Relaxed structures: amorphous SiO2/HfO2 with an oxide layer of 75% Be and 25% Nb

Each slab has the added oxide between SiO2 below and HfO2 above. Learned potentials melted, quenched and relaxed it. DFT then relaxed only its middle, for up to 12 steps.

A slab (Be6Hf24Nb2O107Si24), relaxed in r2SCAN:
163
Lattice="10.5 0 0 0 10.5 0 0 0 28" pbc="T T F"
O 1.267 0.123 5.134
O 0.49 7.967 5.239
O 6.557 0.323 5.329
O 2.345 2.781 5.306
O 3.813 0.568 5.446
O 9.202 10.196 5.375
O 9.549 5.747 5.627
O 5.148 8.707 5.735
Si 0.176 9.542 5.707
Si 2.338 1.19 5.764
O 1.743 5.409 5.792
O 7.135 4.186 5.952
O 4.388 4.452 6.019
Si 0.481 6.482 6.025
O 7.004 6.656 6.048
Si 5.132 10.328 5.992
Si 2.765 4.144 6.162
Si 8.097 5.47 6.328
Si 7.849 10.387 6.26
Si 6.256 7.944 6.667
Si 5.749 4.013 6.843
O 7.51 8.94 6.931
O 1.971 1.234 7.347
O 0.181 9.492 7.321
O 5.652 2.505 7.397
O 7.8 0.941 7.521
O 5.297 0.058 7.617
O 0.517 6.892 7.599
O 2.685 3.723 7.732
O 8.501 5.274 7.903
O 5.387 7.601 7.997
Si 6.307 1.23 8.169
O 5.978 4.854 8.233
Si 0.326 8.301 8.389
Si 2.272 2.344 8.477
Si 5.746 6.297 8.95
O 9.37 7.803 9.05
O 3.593 1.736 9.241
Si 8.727 6.291 9.204
O 1.347 8.727 9.545
O 6.137 1.607 9.739
O 1.211 2.533 9.653
O 7.175 6.532 9.729
O 4.392 6.172 9.853
O 9.757 5.502 10.222
Si 4.686 2.088 10.355
O 4.388 3.704 10.661
O 1.96 4.819 10.658
Si 3.634 5.121 10.821
Be 1.673 3.148 10.919
Si 1.104 8.619 11.149
Si 0.503 5.561 11.259
O 1.012 7.046 11.51
O 10.195 9.282 11.578
O 4.48 1.354 11.77
O 2.317 9.274 11.948
O 3.765 5.879 12.241
O 2.102 2.916 12.415
Be 4.938 6.947 12.54
O 0.151 4.755 12.609
O 4.691 8.419 12.613
O 10.272 2.028 12.88
O 6.28 6.318 12.938
O 8.447 7.904 13.016
Si 9.606 9.041 13.069
Si 3.402 9.165 13.15
Be 0.589 3.24 13.244
Nb 3.621 2.199 13.33
O 4.761 3.623 13.562
Be 3.247 5.827 13.72
O 8.973 10.362 13.688
Si 7.295 7.186 13.838
O 3.475 0.134 13.858
O 0.316 8.513 13.992
Si 9.773 1.218 14.14
O 1.83 6.003 14.114
Be 0.503 5.189 14.227
O 2.876 8.389 14.525
O 4.386 6.134 14.665
O 0.644 3.733 14.816
Hf 5.939 4.814 14.795
O 7.792 5.911 14.754
O 8.619 2.084 14.891
O 6.491 8.236 14.876
O 0.518 0.815 15.139
O 3.049 2.07 15.072
O 10.257 6.226 15.33
Nb 1.235 7.48 15.323
O 6.631 0.366 15.478
O 6.343 3.074 15.679
Hf 2.322 0.235 15.788
Si 7.341 1.819 15.837
Be 8.848 5.92 15.895
Si 6.968 9.377 16.007
Hf 4.509 7.449 16.306
O 8.457 9.05 16.515
O 5.85 5.777 16.562
O 2.645 6.751 16.583
O 1.111 8.958 16.6
Hf 1.141 3.369 16.732
O 3.715 9.398 16.808
O 3.03 4.011 16.889
O 2.103 1.595 17.304
O 7.897 1.705 17.32
O 8.447 5.543 17.298
O 6.125 8.912 17.353
O 0.853 5.225 17.699
O 10.123 3.142 18.183
Hf 2.913 5.574 18.35
O 4.525 7.001 18.317
Hf 3.686 2.581 18.365
O 4.745 0.883 18.502
Hf 6.405 5.408 18.496
Hf 8.217 8.828 18.526
O 9.923 10.294 18.644
O 4.76 4.253 18.669
O 9.826 7.483 18.731
Hf 0.887 8.845 18.652
Hf 4.349 9.543 18.724
Hf 9.69 5.234 18.792
Hf 9.002 1.594 18.862
O 2.409 10.14 19.133
O 7.734 3.958 19.204
O 7.27 7.127 19.203
O 2.035 7.231 19.224
O 7.515 0.076 19.269
O 2.271 3.678 19.254
O 0.697 1.916 20.81
O 5.943 1.922 20.816
O 0.689 5.42 20.814
O 5.941 5.416 20.801
O 0.69 8.91 20.816
O 5.943 8.911 20.809
O 3.221 1.914 21.009
O 8.47 1.918 21.004
O 3.215 5.416 21.002
O 8.468 5.418 21.013
O 3.218 8.914 21.004
O 8.469 8.919 21.017
Hf 2.106 0.164 21.295
Hf 7.357 0.168 21.299
Hf 2.105 3.665 21.293
Hf 7.354 3.668 21.294
Hf 2.1 7.165 21.298
Hf 7.356 7.167 21.294
Hf 4.689 1.915 22.398
Hf 9.941 1.918 22.393
Hf 4.691 5.415 22.386
Hf 9.939 5.417 22.401
Hf 4.689 8.912 22.391
Hf 9.941 8.916 22.403
O 0.734 0.167 22.766
O 3.543 0.163 22.822
O 5.983 0.165 22.767
O 8.794 0.174 22.827
O 0.734 3.669 22.766
O 3.543 3.667 22.819
O 5.983 3.672 22.766
O 8.792 3.666 22.823
O 0.733 7.168 22.776
O 3.542 7.165 22.818
O 5.982 7.162 22.762
O 8.791 7.168 22.828

A slab (Be6Hf24Nb2O107Si24), relaxed in r2SCAN:
163
Lattice="10.5 0 0 0 10.5 0 0 0 28" pbc="T T F"
O 7.506 3.908 5.016
O 5.923 6.235 5.206
O 10.264 2.8 5.294
Si 8.931 3.667 5.803
O 4.933 3.802 5.85
Si 6.281 4.722 5.778
O 3.517 6.931 5.835
O 5.306 8.948 5.848
O 1.143 0.468 5.924
O 2.437 2.69 5.93
O 4.754 1.205 6.142
O 9.44 5.187 6.112
Si 5.055 7.336 6.072
Si 0.943 2.064 6.209
O 1.452 8.335 6.33
Si 3.985 2.627 6.479
O 1.377 5.684 6.655
Si 2.263 7.018 6.838
Si 4.836 10.209 6.807
Si 1.723 9.815 6.909
O 8.547 2.899 7.185
O 3.308 9.922 7.234
O 6.855 5.044 7.267
Si 10.419 5.594 7.334
O 5.298 7.05 7.659
O 0.447 2.175 7.779
O 3.798 2.827 8.083
O 10.167 6.987 8.11
O 5.816 10.239 8.112
Si 6.586 6.3 8.251
O 7.691 7.498 8.316
O 1.031 9.946 8.331
Si 9.658 3 8.364
O 2.628 7.058 8.419
O 10.247 4.505 8.516
Si 9.028 7.387 9.21
Si 5.983 0.342 9.614
Si 3.764 2.547 9.655
O 9.447 8.858 9.735
O 9.483 2.388 9.832
O 6.28 5.818 9.758
Si 0.475 9.409 9.755
O 7.379 1.073 9.921
O 4.899 1.468 9.949
Si 2.574 7.22 10.003
O 2.359 1.902 10.151
O 1.339 8.186 10.344
O 8.733 6.269 10.385
O 7.513 3.754 10.543
O 4.041 3.861 10.521
O 3.948 7.834 10.573
Si 8.129 2.269 10.702
O 2.324 5.811 10.707
O 5.773 9.65 10.672
O 0.622 0.096 10.844
Si 7.428 5.345 10.8
Si 2.043 0.751 11.235
Si 4.438 9.117 11.404
O 3.229 10.191 11.353
Si 3.244 4.812 11.575
O 8.283 1.949 12.273
O 7.027 5.537 12.354
O 4.392 5.631 12.368
O 2.307 4.035 12.583
O 1.906 1.439 12.705
Be 1.378 2.907 12.726
O 4.808 8.876 12.935
O 10.427 3.146 13.165
Si 5.698 5.542 13.291
Si 9.165 2.205 13.616
O 10.039 5.72 13.901
O 9.701 0.704 14.037
Be 2.578 1.102 14.082
Be 0.267 4.423 14.103
O 5.82 6.849 14.227
O 5.553 4.249 14.272
Si 4.738 8.075 14.34
O 3.891 1.751 14.498
O 3.233 7.483 14.504
O 0.418 8.283 14.614
O 8.453 2.905 14.862
O 1.742 0.283 15.056
O 1.202 4.03 15.242
Hf 9.265 6.804 15.222
Nb 10.366 9.973 15.287
Nb 4.777 2.998 15.478
O 8.736 8.883 15.638
O 5.161 8.995 15.563
Hf 1.912 7.417 15.933
O 8.1 5.573 16.14
O 6.231 2.348 16.356
Be 2.26 10.274 16.407
Hf 7.965 3.688 16.674
O 0.106 6.41 16.7
O 1.104 9.278 16.831
O 9.661 0.502 16.948
O 3.646 3.537 16.891
O 2.584 5.825 17.017
Hf 1.409 4.133 17.127
O 3.442 0.296 17.163
O 3.224 8.162 17.218
O 6.484 0.051 17.364
O 9.925 3.488 17.411
Hf 8.178 9.461 17.538
O 6.165 4.581 17.559
Hf 4.947 9.157 17.556
O 6.88 7.933 17.669
Be 4.787 3.982 18.177
O 1.465 2.404 18.308
O 9.64 8.454 18.432
O 8.018 2.567 18.513
Be 0.728 9.12 18.471
Hf 9.957 1.667 18.599
Hf 6.394 6.258 18.695
Hf 3.075 1.317 18.814
Hf 6.428 1.411 18.806
Hf 10.142 6.546 18.783
Hf 3.035 6.741 18.79
O 4.733 2.543 18.9
O 4.837 7.667 19
O 1.198 5.208 19.141
O 1.338 7.786 19.067
O 1.118 0.027 19.194
O 4.52 5.18 19.216
O 8.293 5.646 19.179
O 8.262 0.156 19.254
O 4.741 10.47 19.292
O 2.973 1.218 20.892
O 6.474 1.222 20.892
O 9.974 1.217 20.893
O 2.972 6.465 20.876
O 6.47 6.469 20.875
O 9.976 6.466 20.879
O 2.973 3.936 21.076
O 6.475 3.94 21.079
O 9.977 3.936 21.074
O 2.972 9.191 21.083
O 6.474 9.194 21.086
O 9.973 9.19 21.083
Hf 1.225 5.052 21.358
Hf 4.723 5.052 21.357
Hf 8.227 5.052 21.355
Hf 1.223 10.304 21.375
Hf 4.723 10.304 21.374
Hf 8.225 10.306 21.376
Hf 2.974 2.467 22.474
Hf 6.475 2.47 22.474
Hf 9.976 2.47 22.473
Hf 2.972 7.711 22.465
Hf 6.473 7.712 22.465
Hf 9.973 7.714 22.466
O 4.725 1.17 22.849
O 1.226 6.416 22.834
O 4.722 6.415 22.833
O 8.222 6.417 22.829
O 1.227 1.171 22.85
O 8.225 1.172 22.851
O 1.224 3.614 22.892
O 4.723 3.613 22.89
O 8.227 3.615 22.889
O 1.221 8.858 22.896
O 4.721 8.856 22.894
O 8.224 8.858 22.898

A slab (Be6Hf24Nb2O107Si24), relaxed in r2SCAN:
163
Lattice="10.5 0 0 0 10.5 0 0 0 28" pbc="T T F"
O 0.204 5.249 5.166
O 2.096 7.242 5.299
O 9.776 2.42 5.42
O 10 7.893 5.521
O 7.37 8.236 5.504
O 7.091 1.838 5.566
O 4.869 7.239 5.635
O 8.949 10.359 5.63
Si 0.604 6.722 5.786
Si 10.411 3.842 6.002
Si 8.625 1.405 6.052
Si 3.409 7.758 6.144
Si 8.78 8.806 6.102
O 4.255 3.054 6.171
O 3.461 9.398 6.168
Si 6.324 7.329 6.356
Si 5.748 2.313 6.453
O 7.015 5.874 6.546
O 1.421 3.504 6.585
O 9.135 4.276 6.915
O 5.224 0.851 6.975
Si 2.862 2.906 7.092
Si 3.783 0.12 7.199
O 2.651 1.291 7.162
O 6.499 3.457 7.325
Si 7.624 4.631 7.369
O 0.657 6.54 7.403
O 3.221 7.095 7.622
O 8.755 1.414 7.695
O 6.136 8.044 7.82
O 8.639 8.682 7.751
Si 1.826 6.92 8.445
O 3.176 3.6 8.551
Si 7.291 8.768 8.71
O 3.758 9.966 8.66
O 7.843 4.937 8.933
O 1.571 8.438 9.022
O 7.026 10.352 8.958
Si 8.233 0.939 9.133
O 2.024 5.959 9.697
Si 2.607 9.457 9.723
O 7.691 2.203 9.899
O 9.492 0.411 9.967
O 5.378 3.038 10.047
Si 3.803 3.111 9.977
O 7.415 7.983 10.087
O 3.208 1.674 10.411
O 9.859 3.873 10.387
Si 8.459 4.767 10.403
O 1.397 10.465 10.565
Si 6.644 2.703 11.021
O 9.004 6.164 11.039
O 9.776 8.645 11.035
O 3.44 8.898 10.964
O 3.342 4.179 11.078
Si 2.572 5.561 11.162
Si 10.209 10.181 11.205
Si 8.494 7.691 11.254
O 7.359 4.135 11.414
Si 2.166 1.186 11.544
O 1.142 2.436 11.749
Si 0.274 3.754 11.695
O 1.182 5.16 11.964
O 3.468 6.589 11.974
O 6.415 1.692 12.195
Si 2.934 8.109 12.305
O 1.356 8.002 12.422
O 10.109 0.34 12.641
O 2.727 0.394 12.747
O 7.881 7.859 12.688
O 9.914 4.207 12.992
Be 0.068 5.681 13.08
Be 6.68 1.003 13.545
Be 0.635 8.064 13.784
O 3.513 8.561 13.752
O 6.905 10.022 13.833
Si 7.022 8.43 13.966
O 10.375 6.716 14.131
O 5.752 7.493 14.119
Be 9.12 3.755 14.185
Be 4.346 7.368 14.595
O 0.839 9.37 14.583
O 6.736 2.178 14.729
Nb 2.775 10.206 14.751
O 4.492 0.557 14.883
Hf 10.269 0.608 14.896
O 1.797 1.398 14.887
O 9.407 2.491 14.964
O 8.386 4.786 15.02
O 8.027 8.087 15.259
O 3.695 3.102 15.415
O 3.368 6.485 15.375
Nb 5.19 2.046 15.788
Hf 9.142 6.509 15.907
O 8.891 10.495 16.105
Hf 8.1 3.251 16.439
O 2.712 9.685 16.478
Hf 2.186 2.49 16.686
O 6.164 3.655 16.835
O 1.106 4.21 16.834
O 0.45 7.093 16.76
O 0.661 1.083 16.864
Hf 2.342 6.063 16.913
O 5.836 8.308 16.888
O 6.333 0.725 17.006
Hf 7.573 9.337 17.125
O 8.946 4.897 17.403
O 3.892 1.817 17.568
O 8.566 7.506 17.637
O 3.48 4.679 17.902
O 3.031 7.545 18.038
Be 2.597 9.186 18.035
O 9.07 2.474 18.101
Hf 10.196 0.822 18.54
Hf 10.438 4.182 18.549
Hf 5.248 4.289 18.562
Hf 4.976 7.931 18.559
Hf 10.299 7.902 18.573
O 9.078 9.683 18.634
Hf 5.183 0.692 18.658
O 3.854 9.701 18.81
O 1.147 9.469 18.874
O 1.079 2.508 19.029
O 5.983 6.069 19.006
O 0.754 6.01 19.068
O 6.414 9.497 19.079
O 6.079 2.513 19.191
O 5.087 0.777 20.724
O 10.339 0.778 20.723
O 5.087 4.277 20.726
O 10.338 4.276 20.72
O 5.088 7.776 20.722
O 10.337 7.782 20.722
O 2.367 0.781 20.917
O 7.617 0.774 20.923
O 2.366 4.28 20.919
O 7.614 4.273 20.919
O 2.365 7.782 20.914
O 7.615 7.778 20.921
Hf 1.252 2.53 21.205
Hf 6.501 2.524 21.209
Hf 1.252 6.031 21.203
Hf 6.502 6.025 21.207
Hf 1.249 9.531 21.203
Hf 6.501 9.526 21.208
Hf 3.835 0.778 22.309
Hf 9.089 0.776 22.311
Hf 3.838 4.279 22.31
Hf 9.089 4.275 22.306
Hf 3.835 7.779 22.306
Hf 9.088 7.779 22.308
O 2.69 2.53 22.734
O 5.132 2.526 22.682
O 7.942 2.527 22.736
O 10.383 2.53 22.679
O 2.692 6.031 22.73
O 5.134 6.03 22.682
O 7.944 6.025 22.731
O 10.384 6.03 22.676
O 2.685 9.53 22.733
O 5.126 9.526 22.676
O 7.937 9.527 22.741
O 10.38 9.531 22.678

A slab (Be6Hf24Nb2O107Si24), relaxed in r2SCAN:
163
Lattice="10.5 0 0 0 10.5 0 0 0 28" pbc="T T F"
O 7.592 0.254 5.213
O 5.003 0.852 5.203
O 8.409 8.034 5.218
O 10.147 10.115 5.439
O 2.281 0.068 5.489
O 7.334 5.437 5.59
O 4.732 4.597 5.653
Si 8.635 9.6 5.741
O 6.743 2.852 5.759
Si 6.46 1.243 5.873
O 2.041 4.934 5.927
Si 3.574 0.929 6.002
O 3.147 2.494 5.956
O 9.927 5.965 6.023
Si 8.407 6.592 6.049
Si 6.264 4.363 6.208
Si 3.355 4.049 6.341
Si 0.918 10.482 6.388
Si 0.693 5.272 6.794
O 0.814 1.424 7.11
O 8.428 9.501 7.35
O 3.861 0.274 7.477
O 6.341 0.931 7.466
O 0.218 3.897 7.459
O 7.872 6.981 7.541
O 0.94 9.397 7.591
O 5.873 8.886 7.657
O 6.105 4.55 7.84
O 3.555 4.084 7.967
O 1.153 6.205 8.022
Si 7.405 8.448 8.045
Si 5.293 10.36 8.118
Si 0.314 2.493 8.2
O 9.287 2.164 8.593
Si 4.897 4.13 8.881
Si 0.458 9.283 9.104
O 10.141 7.915 9.304
Si 0.265 6.423 9.415
O 1.32 2.347 9.477
O 5.372 2.744 9.567
O 9.982 10.442 9.648
O 5.373 0.154 9.696
O 9.451 5.47 9.665
O 7.449 8.612 9.654
O 1.871 9.173 9.865
Si 9.195 1.311 9.995
O 4.577 5.206 10.031
O 7.639 1.331 10.377
Si 6.014 1.49 10.355
O 1.205 6.383 10.735
O 6.939 4.952 10.947
Si 8.508 5.441 11.026
Si 1.293 2.032 11.093
Si 7.763 8.442 11.219
O 10.093 1.922 11.287
Si 2.418 9.534 11.323
Si 5.41 5.29 11.417
O 4 9.189 11.404
O 1.986 0.597 11.522
O 8.29 6.967 11.501
O 5.62 1.608 11.907
O 1.924 3.209 11.923
O 8.768 9.495 11.928
O 9.266 4.481 12.042
O 5.06 6.727 12.056
O 6.47 8.816 12.183
Si 1.313 6.851 12.291
O 4.876 4.101 12.423
Si 4.93 8.313 12.413
O 1.809 8.44 12.378
Be 2.645 4.15 12.872
O 2.332 5.789 13.011
Si 5.61 2.744 13.059
O 10.428 6.901 13.099
Hf 9.228 3.018 13.362
O 7.111 3.219 13.488
O 9.095 1.032 13.823
Nb 8.272 9.733 13.798
O 4.361 8.587 13.9
O 4.86 2.139 14.348
O 2.936 3.953 14.402
O 6.73 10.45 14.506
O 0.342 2.756 14.571
Be 2.237 5.319 14.591
O 8.11 7.942 14.608
O 1.974 0.32 14.72
O 9.987 9.427 14.713
O 8.81 4.238 14.982
Be 7.229 4.252 14.974
Hf 10.242 7.341 14.991
Nb 2.911 9.264 15.045
Be 3.746 2.899 15.132
O 0.873 5.54 15.239
O 6.383 5.654 15.267
O 1.664 7.972 15.281
Hf 0.084 0.783 15.488
Hf 6.586 1.307 16.06
O 6.64 3.289 16.058
Hf 10.421 4.005 16.164
Hf 7.151 7.228 16.35
O 8.457 0.946 16.472
O 9.14 6.544 16.606
O 4.013 2.986 16.651
O 3.583 5.842 16.68
O 3.643 9.552 16.665
Hf 5.284 4.758 16.814
O 10.454 2.211 17.067
O 0.42 10.064 17.086
O 6.163 8.708 17.165
O 5.677 0.915 17.736
Be 9.345 1.291 17.748
O 0.722 4.946 17.825
O 6.525 6.059 17.835
Hf 2.496 6.028 18.323
Hf 4.705 9.435 18.369
O 0.915 7.444 18.468
Hf 4.369 2.439 18.552
O 5.817 3.862 18.609
Hf 9.75 6.135 18.558
Hf 0.052 9.327 18.846
O 8.475 4.597 18.921
O 3.626 7.758 18.914
O 9.294 0.488 19.012
O 3.554 0.608 18.995
O 3.24 4.221 18.963
Be 6.92 5.019 18.961
O 8.95 7.944 18.958
O 1.869 2.447 20.588
O 7.118 2.45 20.599
O 1.866 5.951 20.593
O 7.114 5.953 20.605
O 1.865 9.442 20.588
O 7.112 9.446 20.601
O 4.398 2.446 20.79
O 9.645 2.448 20.794
O 4.396 5.946 20.787
O 9.643 5.948 20.793
O 4.394 9.444 20.795
O 9.641 9.443 20.797
Hf 3.284 0.695 21.072
Hf 8.533 0.696 21.083
Hf 3.282 4.196 21.071
Hf 8.53 4.197 21.086
Hf 3.279 7.694 21.074
Hf 8.527 7.696 21.088
Hf 0.623 2.444 22.177
Hf 5.867 2.445 22.183
Hf 0.617 5.945 22.179
Hf 5.862 5.945 22.186
Hf 0.621 9.442 22.178
Hf 5.866 9.444 22.186
O 1.916 0.692 22.542
O 1.916 4.191 22.546
O 4.721 0.696 22.606
O 7.163 0.697 22.554
O 9.976 0.696 22.606
O 4.719 4.198 22.603
O 7.162 4.193 22.561
O 9.975 4.198 22.608
O 1.916 7.697 22.552
O 4.719 7.692 22.606
O 7.162 7.7 22.566
O 9.973 7.693 22.61

A slab (Be6Hf24Nb2O107Si24), relaxed in r2SCAN:
163
Lattice="10.5 0 0 0 10.5 0 0 0 28" pbc="T T F"
O 1.678 7.81 5.096
O 2.26 10.498 5.329
O 1.025 2.388 5.538
O 1.518 5.007 5.594
O 9.948 6.637 5.561
O 4.038 8.484 5.748
O 7.526 5.428 5.867
Si 1.042 6.544 5.877
Si 2.509 8.99 5.854
Si 2.102 1.363 6.204
O 3.497 2.172 6.194
O 5.216 6.1 6.229
O 5.747 3.474 6.269
Si 0.705 3.779 6.313
O 9.637 4.157 6.287
O 5.687 0.768 6.354
Si 9.001 5.64 6.416
Si 6.244 4.941 6.715
Si 4.978 2.168 6.808
Si 4.938 7.596 6.756
O 6.199 8.6 7.029
O 2.074 9.091 7.407
O 1.365 6.654 7.477
Si 6.011 10.142 7.495
O 1.629 1.094 7.752
O 0.963 3.523 7.916
O 8.922 6.267 7.907
O 4.189 7.248 8.125
O 7.383 0.137 8.163
O 9.574 1.588 8.212
O 6.573 4.87 8.322
Si 1.471 7.997 8.402
O 4.911 2.234 8.451
O 4.709 10.22 8.521
Si 0.591 2.062 8.556
O 10.448 8.305 8.829
Si 8.236 1.189 9.031
Si 9.496 7.032 9.217
O 7.345 2.494 9.281
Si 4.446 1.008 9.492
Si 6.774 3.937 9.688
Si 3.857 7.348 9.656
O 2.362 7.942 9.763
O 3.846 5.801 10.039
O 2.997 1.032 10.118
O 10.246 5.982 10.144
O 0.53 2.159 10.157
O 8.359 7.711 10.199
O 8.861 0.565 10.43
O 5.371 3.803 10.6
O 4.943 8.111 10.592
O 7.832 4.485 10.803
O 5.384 0.82 10.865
Si 10.23 1.112 11.142
Be 9.519 5.168 11.197
Si 4.444 4.965 11.252
Be 2.311 0.643 11.384
O 0.901 0.157 11.652
Si 8.452 7.574 11.812
O 0.295 4.437 11.97
O 5.689 5.926 11.951
Si 5.548 7.598 12.005
O 3.169 4.806 12.206
Be 7.339 5.088 12.247
Be 1.661 5.18 12.258
O 8.608 6.046 12.321
O 7.014 8.172 12.288
Si 5.09 0.83 12.446
O 9.682 2.047 12.383
O 9.735 8.265 12.565
O 3.424 0.905 12.769
Si 0.163 3.179 12.986
O 4.328 7.862 13.049
O 1.694 2.68 13.109
O 5.981 1.944 13.191
O 1.363 6.448 13.268
O 5.649 10.094 13.358
O 7.041 4.292 13.613
Si 0.376 7.787 13.592
Be 7.119 2.799 13.683
O 1.619 8.835 13.718
Si 2.61 1.738 14.031
Nb 3.115 7.072 14.233
O 10.168 3.705 14.393
O 4.178 5.667 14.624
O 7.092 6.747 14.635
Nb 6.848 0.354 14.693
O 7.934 1.961 14.747
O 3.691 2.461 14.937
O 1.559 0.91 14.976
Hf 6.043 5.209 15.223
O 10.429 7.786 15.194
O 7.902 9.431 15.155
O 3.117 8.16 15.673
Hf 1.419 9.426 15.686
Hf 9.051 3.64 15.957
O 5.869 0.525 16.206
Hf 7.902 7.627 16.176
Be 3.748 3.059 16.31
O 7.138 3.959 16.421
O 9.306 5.602 16.402
O 2.071 5.764 16.554
O 10.356 10.411 16.683
O 4.634 4.201 16.836
O 6.291 6.376 16.952
O 2.658 10.474 16.959
O 10.144 2.711 17.247
Hf 1.172 1.471 17.255
Hf 0.357 6.501 17.312
O 2.579 2.945 17.418
O 6.792 8.786 17.609
O 1.235 8.372 17.729
O 9.254 7.838 17.786
Hf 2.871 4.836 18.11
Hf 6.263 0.358 18.191
O 6.407 2.28 18.348
Hf 6.259 4.21 18.3
O 4.188 7.875 18.529
Hf 9.8 9.611 18.463
Hf 2.917 9.307 18.565
Hf 6.043 7.285 18.71
O 8.162 0.149 18.937
O 1.094 5.546 18.907
O 4.46 0.139 18.998
O 1.001 0.313 18.977
O 4.646 5.421 19.021
O 7.512 5.653 19.024
O 2.729 4.138 20.645
O 6.231 4.138 20.647
O 9.731 4.139 20.648
O 2.731 9.388 20.634
O 6.228 9.39 20.635
O 9.731 9.393 20.633
O 2.73 1.414 20.829
O 6.23 1.414 20.832
O 9.73 1.419 20.83
O 2.731 6.662 20.84
O 6.231 6.662 20.838
O 9.731 6.665 20.828
Hf 0.979 0.299 21.116
Hf 4.479 0.298 21.115
Hf 7.98 0.301 21.115
Hf 0.98 5.547 21.129
Hf 4.48 5.548 21.13
Hf 7.981 5.547 21.13
Hf 2.73 2.88 22.225
Hf 6.23 2.88 22.227
Hf 9.731 2.881 22.228
Hf 2.731 8.136 22.221
Hf 6.231 8.137 22.221
Hf 9.731 8.135 22.215
O 0.98 1.731 22.647
O 4.479 1.731 22.645
O 7.98 1.731 22.649
O 0.981 4.173 22.601
O 4.479 4.173 22.599
O 7.979 4.173 22.603
O 0.979 9.426 22.587
O 4.478 9.427 22.588
O 7.977 9.426 22.584
O 0.976 6.986 22.651
O 4.481 6.987 22.653
O 7.984 6.987 22.65

A slab (Be6Hf24Nb2O107Si24), relaxed in r2SCAN:
163
Lattice="10.5 0 0 0 10.5 0 0 0 28" pbc="T T F"
O 0.426 2.668 5.135
O 5.72 2.302 5.2
O 3.056 2.138 5.257
O 8.345 2.953 5.287
O 6.562 4.777 5.765
Si 6.883 3.196 5.895
Si 4.426 1.811 6.048
Si 9.728 3.36 5.995
Si 1.737 2.535 6.09
O 10.031 4.957 6.12
O 4.343 6.039 6.09
O 3.531 8.483 6.168
O 1.696 6.511 6.268
O 4.562 0.267 6.424
Si 3.181 6.99 6.67
Si 5.746 5.693 6.814
O 1.871 3.975 6.859
Si 0.891 5.282 6.96
O 1.403 1.349 7.167
O 6.633 6.939 7.302
Si 4.098 9.515 7.291
O 4.299 2.592 7.471
O 6.863 2.815 7.49
O 9.836 2.84 7.55
O 9.449 0.381 8.024
Si 0.095 1.511 8.122
O 5.412 4.876 8.176
O 5.341 8.984 8.18
Si 5.512 3.273 8.29
O 3.284 7.019 8.304
O 7.892 8.933 8.352
O 2.936 9.624 8.442
O 0.522 5.616 8.499
Si 6.588 8.017 8.506
Si 8.514 10.193 9.162
Si 2.823 8.23 9.345
O 0.574 1.733 9.658
O 7.42 0.717 9.802
O 5.676 2.735 9.769
O 6.125 7.293 9.843
O 1.43 7.59 9.904
Si 1.113 5.993 9.965
O 4.894 0.299 10.309
O 9.362 9.642 10.428
Si 6.089 1.347 10.479
O 2.359 5.093 10.562
O 7.673 5.128 10.686
O 3.617 8.585 10.713
O 10.4 5.739 11.01
Si 6.777 6.481 11.028
O 2.382 0.411 11.091
Si 1.183 1.484 11.151
Si 3.786 10.112 11.279
Si 8.911 5.85 11.521
O 8.148 7.312 11.478
O 1.707 2.885 11.798
Si 2.758 4.136 11.847
O 4.267 3.498 11.91
Si 9.63 9.929 11.989
O 10.489 0.841 12.069
O 6.191 1.73 12.061
O 5.704 6.244 12.199
O 10.489 8.818 12.78
O 4.289 10.118 12.78
Si 5.315 2.802 12.935
O 8.308 10.293 12.938
O 8.735 5.376 13.047
O 2.846 5.043 13.189
O 6.368 3.617 13.83
Be 4.901 0.371 13.91
Be 7.21 9.625 13.948
Be 9.1 0.676 14.05
Nb 5.781 6.889 14.01
O 4.496 1.944 14.125
O 0.529 4.93 14.066
O 7.131 8.098 14.052
O 8.979 2.121 14.25
O 4.366 7.921 14.347
Si 9.602 5.55 14.379
Si 1.992 5.443 14.513
O 1.911 7.102 14.588
Be 2.956 8.248 14.693
Hf 0.322 8.597 14.726
O 6.109 10.419 14.806
O 9.705 6.993 15.066
O 2.185 9.519 15.134
O 9.543 10.159 15.126
Hf 7.665 3.003 15.216
O 5.771 5.737 15.444
O 8.833 4.657 15.475
Be 4.237 2.328 15.641
O 2.471 4.765 15.853
O 3.893 1.091 16.548
O 7.62 1.273 16.658
O 4.709 3.391 16.67
O 0.391 8.857 16.9
O 0.658 0.898 16.994
O 0.009 3.581 17.026
O 4.209 9.078 16.983
O 7.567 9.156 17.016
Hf 5.89 10.312 16.957
Hf 2.352 10.236 17.082
O 7.422 3.769 17.158
O 7.695 6.17 17.212
Hf 9.312 10.416 17.168
Hf 5.764 5.146 17.358
Be 2.34 5.162 17.358
Nb 9.413 5.075 17.514
O 0.813 5.958 17.62
O 3.667 6.054 17.738
Hf 0.669 2.364 18.436
Hf 4.045 2.465 18.418
O 5.766 1.234 18.467
Hf 7.48 2.373 18.549
Hf 0.452 7.725 18.538
Hf 7.586 7.732 18.503
Hf 4.207 7.788 18.542
O 2.452 1.183 18.68
O 9.28 1.372 18.659
O 2.346 3.805 18.671
O 5.867 6.626 18.769
O 2.293 8.819 18.809
O 9.318 6.587 18.894
O 5.86 9.116 18.937
O 9.342 9.127 18.925
O 5.715 3.798 19.028
O 9.146 3.957 19.045
O 0.551 2.695 20.627
O 4.053 2.695 20.624
O 7.561 2.693 20.627
O 0.551 7.947 20.616
O 4.052 7.947 20.617
O 7.556 7.942 20.619
O 0.549 5.22 20.819
O 4.051 5.22 20.82
O 7.554 5.219 20.819
O 0.551 10.473 20.811
O 4.055 10.473 20.813
O 7.554 10.47 20.808
Hf 2.299 4.106 21.11
Hf 5.802 4.108 21.111
Hf 9.301 4.102 21.114
Hf 2.301 9.359 21.097
Hf 5.803 9.356 21.1
Hf 9.302 9.353 21.097
Hf 0.551 1.438 22.206
Hf 4.054 1.442 22.206
Hf 7.555 1.435 22.206
Hf 0.55 6.694 22.203
Hf 4.049 6.695 22.203
Hf 7.552 6.692 22.205
O 2.302 0.292 22.625
O 5.806 0.291 22.629
O 9.3 0.287 22.627
O 2.304 2.733 22.581
O 5.801 2.734 22.581
O 9.303 2.73 22.589
O 2.299 5.545 22.633
O 5.801 5.547 22.633
O 9.299 5.543 22.636
O 2.298 7.986 22.569
O 5.798 7.988 22.575
O 9.302 7.985 22.575
